Relaxed surfaces of Ag2Ba2Te3 (C2/m)

Miller indices refer to the conventional cell with roughly a = 17.4 Å, b = 4.7 Å, c = 13.8 Å, beta = 121.7°. A slab's termination, or an adsorbate's site, needn't be the most stable one. Unless it was free, the lattice is the bulk crystal's, which may come from another functional.

A (112) slab (16 Ag, 16 Ba and 24 Te atoms), relaxed in r2SCAN+rVV10:
56
Lattice="8.9081 0 0 -4.4926 15.8457 0 0 0 28.4876" pbc="T T F"
Te 3.888 0.688 8.362
Te -1.746 11.754 8.799
Ba -3.483 14.856 8.845
Te 8.224 2.002 9.024
Ag -0.041 13.921 9.082
Te 2.569 13 9.293
Te 6.026 7.119 9.404
Ag -0.972 9.152 9.403
Ba 4.277 10.05 9.413
Ba 5.266 3.534 9.634
Ba 0.096 5.341 9.759
Ag 6.348 0.037 9.865
Te 1.507 8.339 10.462
Ag 0.622 11.273 10.601
Ag 3.289 0.96 11.077
Ag -2.019 12.106 11.62
Te 2.591 3.773 11.74
Te -2.84 14.82 12.244
Ba -0.161 1.87 12.412
Te 6.94 4.806 12.513
Ba 3.024 13.275 12.635
Te 5.664 0.344 12.719
Ba 4.004 6.814 12.662
Ba -1.071 8.356 12.814
Te 4.894 10.356 12.756
Ag 4.869 3.002 13.443
Te 0.272 11.462 13.481
Ag -0.539 14.193 13.903
Ag 2.223 4.067 14.584
Te 1.411 6.798 15.006
Ag -3.186 15.258 15.045
Te 5.697 7.904 15.731
Ba 2.754 9.904 15.674
Te 0.512 2.07 15.768
Ba -2.321 11.446 15.826
Ba -1.341 4.985 15.853
Te 3.651 13.454 15.975
Ba 6.337 0.544 16.075
Te 4.523 3.44 16.244
Te -0.908 14.487 16.748
Ag 3.703 6.153 16.867
Ag 2.887 1.454 17.41
Ag 1.062 6.987 17.887
Te 0.176 9.921 18.026
Ag -0.172 2.377 18.623
Ba 1.588 12.918 18.729
Ba -3.583 14.726 18.853
Ba 6.314 8.21 19.075
Ag 2.655 9.108 19.085
Te 4.565 11.141 19.083
Te -0.886 5.259 19.194
Ag 1.725 4.339 19.406
Te 6.86 0.412 19.464
Ba 5.166 3.403 19.643
Te 3.429 6.505 19.688
Te 2.288 1.726 20.126

A (10-1) slab (8 Ag, 8 Ba and 12 Te atoms), relaxed in r2SCAN+rVV10:
28
Lattice="4.6318 0 0 0 15.4138 0 0 0 26.8683" pbc="T T F"
Te 0 14.049 7.844
Ba 2.316 11.547 8.233
Te 0 8.941 8.475
Ag 0 6.124 8.554
Te 2.316 4.529 8.919
Ba 2.316 0.932 8.997
Ag 2.316 7.587 9.603
Ag 0 13.702 10.656
Te 0 1.102 11.567
Ba 0 4.688 11.616
Te 2.316 12.268 11.592
Ba 0 9.742 11.885
Te 2.316 7.311 12.445
Ag 2.316 15.033 12.439
Te 2.316 4.003 14.424
Ag 2.316 11.694 14.429
Ba 0 1.572 14.983
Ba 0 6.626 15.253
Te 0 10.212 15.301
Te 2.316 14.459 15.276
Ag 0 13.025 16.212
Ag 2.316 3.727 17.265
Te 2.316 6.785 17.949
Ba 2.316 10.382 17.871
Ag 0 5.189 18.314
Te 0 2.373 18.393
Ba 2.316 15.18 18.635
Te 0 12.678 19.024

A (100) slab (8 Ag, 8 Ba and 12 Te atoms), relaxed in r2SCAN+rVV10:
28
Lattice="4.6318 0 0 0 13.593 0 0 0 29.484" pbc="T T F"
Ag 0 3.989 8.502
Te 0 1.208 8.624
Te 2.316 5.524 8.831
Ba 2.316 12.288 9.041
Ag 2.316 8.315 9.177
Te 0 9.779 9.709
Ba 2.316 2.532 10.812
Ba 0 6.549 11.21
Te 2.316 13.06 12.418
Te 0 3.629 13.091
Ba 0 10.618 13.321
Te 2.316 7.735 13.413
Ag 0 0.783 13.515
Ag 2.316 4.948 14.131
Ag 2.316 13.295 15.353
Ag 0 3.866 15.969
Te 2.316 10.507 16.071
Ba 0 7.624 16.163
Te 0 1.02 16.393
Te 2.316 5.182 17.066
Ba 0 11.693 18.274
Ba 2.316 2.118 18.672
Te 0 8.463 19.775
Ag 2.316 9.927 20.307
Ba 2.316 5.954 20.443
Te 2.316 12.718 20.653
Te 0 3.441 20.86
Ag 0 0.661 20.982

A (110) slab (12 Ag, 12 Ba and 18 Te atoms), relaxed in r2SCAN+rVV10:
42
Lattice="8.9081 0 0 -2.0844 11.7561 0 0 0 29.8363" pbc="T T F"
Te 7.354 1.936 8.258
Ag 0.218 3.969 8.805
Te 2.736 2.817 9.194
Ba 5.551 4.639 9.256
Te -0.503 6.468 9.72
Ba 5.012 0.516 10.146
Te 3.722 7.21 10.84
Ag 1.957 4.926 10.959
Ag 1.168 8.203 11.028
Ba 0.218 1.603 11.168
Ba 6.635 8.763 11.456
Te 0.449 10.732 11.959
Ag -0.72 5.256 12.293
Te 6.11 3.219 12.378
Ag 3.012 9.122 12.944
Te 4.827 11.242 13.006
Te 1.521 3.682 13.554
Ba 4.254 5.638 13.858
Te 7.323 7.19 14.341
Ba 4.004 1.051 14.443
Ag 0.086 9.499 14.498
Ag 0.717 5.752 15.338
Ba 7.792 2.443 15.393
Te 2.388 8.061 15.495
Ba 5.457 9.613 15.979
Te -0.718 11.569 16.282
Te 4.884 4.009 16.83
Ag 6.699 6.129 16.892
Te 5.685 0.275 17.458
Ag 1.522 9.994 17.544
Te 0.354 4.519 17.877
Ba 3.076 6.487 18.38
Ba 2.67 1.892 18.669
Ag -0.365 7.047 18.809
Ag -1.154 10.325 18.877
Te 5.989 8.041 18.996
Ba 6.783 2.979 19.69
Te 1.306 8.783 20.117
Te 0.151 0.677 20.642
Ba 4.16 10.611 20.58
Ag 0.585 11.281 21.031
Te 4.441 1.558 21.578

A (310) slab (16 Ag, 16 Ba and 24 Te atoms), relaxed in r2SCAN+rVV10 with the first 24 atoms held:
56
Lattice="11.0571 0 0 -5.5597 12.4317 0 0 0 29.29" pbc="T T F"
Ag -1.386 6.331 12.173
Ba 2.485 6.591 12.234
Ba 8.242 2.889 12.253
Te -0.029 8.888 12.369
Ag 6.589 6.541 12.615
Ag -1.675 11.039 13.31
Te 4.943 8.692 13.556
Ba 2.231 2.259 13.671
Ba 2.428 10.989 13.691
Ag -4.758 11.249 13.751
Te 5.535 0.906 13.858
Te 8.432 5.437 14.631
Te 10.187 0.998 14.659
Te 2.028 5.528 15.432
Ag 6.761 7.618 15.539
Ba 5.331 4.176 15.619
Ba -0.425 7.878 15.6
Te -2.94 10.175 15.734
Ag 3.678 7.828 15.98
Ag -4.586 12.326 16.675
Te 2.032 9.979 16.921
Ba -0.679 3.546 17.037
Ag 8.949 0.104 17.117
Ba -0.482 12.275 17.056
Te 3.096 2.648 7.962
Te 7.92 2.909 8.604
Ba 5.407 5.116 8.619
Te 2.875 7.437 8.892
Ba 0.017 1.678 9.004
Ag 1.984 4.814 9.214
Ag -1.834 5.018 9.692
Te 7.763 7.303 10.024
Ba 5.155 1.019 10.22
Ag 1.751 9.491 10.317
Ba 5.263 9.546 10.272
Te 2.887 11.993 10.455
Ag -2.355 9.638 11.015
Te -3.574 12.093 11.232
Te 0.289 4.128 11.368
Te 4.948 4.237 11.985
Te 2.615 2.198 17.305
Te 7.274 2.307 17.922
Te 5.577 6.774 18.058
Ag 4.358 9.228 18.275
Te -0.884 6.873 18.835
Ba -3.26 9.321 19.018
Ag 0.252 9.375 18.973
Ba 2.408 5.416 19.07
Te 5.297 11.563 19.266
Ag 9.397 1.417 19.598
Ag 5.579 1.621 20.076
Ba 7.546 4.756 20.286
Te -0.872 11.43 20.398
Ba 2.155 1.319 20.671
Te -0.358 3.526 20.686
Te 4.466 3.787 21.328

A (311) slab (16 Ag, 16 Ba and 24 Te atoms), relaxed in r2SCAN+rVV10 with the first 28 atoms held:
56
Lattice="11.0571 0 0 2.5871 14.1255 0 0 0 26.1205" pbc="T T F"
Ba 2.231 3.966 10.862
Te 8.432 7.282 11.037
Te 8.117 12.146 10.979
Ag 3.884 0.334 11.381
Te 5.535 2.698 11.365
Ag 6.761 9.616 11.399
Ba 10.632 9.883 11.396
Ba 7.988 0.376 11.763
Ag 0.802 0.643 11.76
Te 2.028 7.561 11.793
Ag 3.678 9.925 11.778
Te 10.187 2.977 12.122
Te 13.089 12.239 12.179
Ba 5.331 6.293 12.297
Ba 10.378 6.018 13.824
Te 2.62 0.072 13.941
Te 5.522 9.333 13.999
Ag 0.974 2.386 14.343
Te 2.624 4.749 14.327
Ag 3.851 11.668 14.361
Ba 7.721 11.935 14.358
Ba 5.078 2.427 14.725
Ag 8.949 2.695 14.722
Ag 11.825 11.977 14.74
Te 10.175 9.613 14.755
Te 7.592 0.165 15.141
Te 7.277 5.029 15.084
Ba 2.421 8.344 15.259
Te 11.058 9.969 7.966
Te 11.39 5.084 8.139
Ba 5.072 1.856 8.165
Te 8.258 0.716 8.271
Ba 2.539 7.617 8.303
Te 5.094 5.343 8.51
Ba 2.308 12.436 8.691
Ag 10.186 7.449 8.832
Ag 9.851 12.313 8.791
Te 1.979 0.857 9.145
Te 4.814 10.043 9.078
Ag 6.286 7.716 9.256
Ba 8.429 4.199 9.366
Ag 5.747 12.536 9.535
Ag 12.549 13.9 16.585
Ba 7.28 8.112 16.754
Ag 9.423 4.595 16.865
Te 10.895 2.267 17.042
Te 2.673 11.454 16.976
Ag 5.523 4.862 17.288
Ag 8.445 14.123 17.33
Ba 4.931 14 17.429
Te 10.616 6.968 17.611
Ba 2.114 4.694 17.818
Te 7.452 11.595 17.85
Te 4.32 7.227 17.982
Ba 10.638 10.455 17.956
Te 4.652 2.342 18.155

A (001) slab (4 Ag, 4 Ba and 6 Te atoms), relaxed in r2SCAN+rVV10:
14
Lattice="4.6318 0 0 -2.3159 8.6018 0 0 0 26.3164" pbc="T T F"
Ba 0 3.401 8.433
Te 2.315 1.091 9.05
Te 2.317 5.527 9.615
Ag 2.314 3.053 11.177
Ba 2.317 8.446 11.234
Ag 0.002 5.362 11.357
Te -0.002 2.88 12.843
Te 0.002 7.257 13.474
Ag -0.002 4.774 14.96
Ba 2.315 1.691 15.082
Ag 2.317 7.084 15.14
Te 2.314 4.61 16.702
Te 0.001 0.444 17.266
Ba 0 6.736 17.883

A (11-3) slab (16 Ag, 16 Ba and 24 Te atoms), relaxed in r2SCAN+rVV10:
56
Lattice="8.9081 0 0 1.5281 16.3992 0 0 0 28.1813" pbc="T T F"
Te 8.23 11.289 8.185
Ag 8.632 14.089 8.532
Ba 8.893 7.842 8.584
Te 0.558 4.403 8.83
Te 6.314 15.739 8.821
Ba 7.315 1.575 8.962
Ag 6.289 12.949 9.451
Te 1.983 15.203 9.556
Ba 2.397 11.885 9.747
Te 3 8.481 9.948
Te 5.009 3.992 10.136
Ba 2.514 1.658 10.23
Ag 2.425 5.571 10.525
Ag 5.012 6.697 10.65
Ag 7.641 10.889 10.944
Te 7.235 8.099 11.505
Ba 7.857 4.721 11.881
Te 5.114 12.458 11.901
Ba 7.795 14.862 11.897
Ag 4.807 9.613 12.01
Te 8.451 1.402 12.311
Te 9.627 11.902 12.733
Ag 4.357 3.522 12.864
Ba 1.395 8.552 12.995
Te 3.896 0.739 13.338
Ba 2.801 14.875 13.287
Te 2.02 5.237 13.377
Ag 1.647 2.49 13.949
Ag 6.381 7.593 14.232
Te 6.008 4.845 14.804
Te 4.132 9.344 14.843
Ba 6.755 11.607 14.895
Ba 6.633 1.531 15.186
Ag 3.671 6.561 15.317
Te 8.837 14.58 15.449
Te 8.485 8.681 15.87
Ag 3.221 0.469 16.171
Ba 9.079 5.361 16.3
Ba 1.761 11.62 16.284
Te 4.442 14.024 16.28
Te 0.793 1.984 16.676
Ag 1.915 15.593 17.238
Ag 3.016 3.385 17.532
Ag 5.603 4.512 17.656
Te 3.019 6.091 18.045
Ba 5.514 8.425 17.951
Te 5.028 1.602 18.233
Ba 7.159 14.597 18.434
Te 7.573 11.279 18.625
Ag 3.267 13.533 18.731
Ba 9.621 8.508 19.22
Te 7.47 5.68 19.351
Te 3.242 10.743 19.36
Ba 8.043 2.241 19.598
Ag 9.832 12.393 19.65
Te 10.234 15.193 19.996
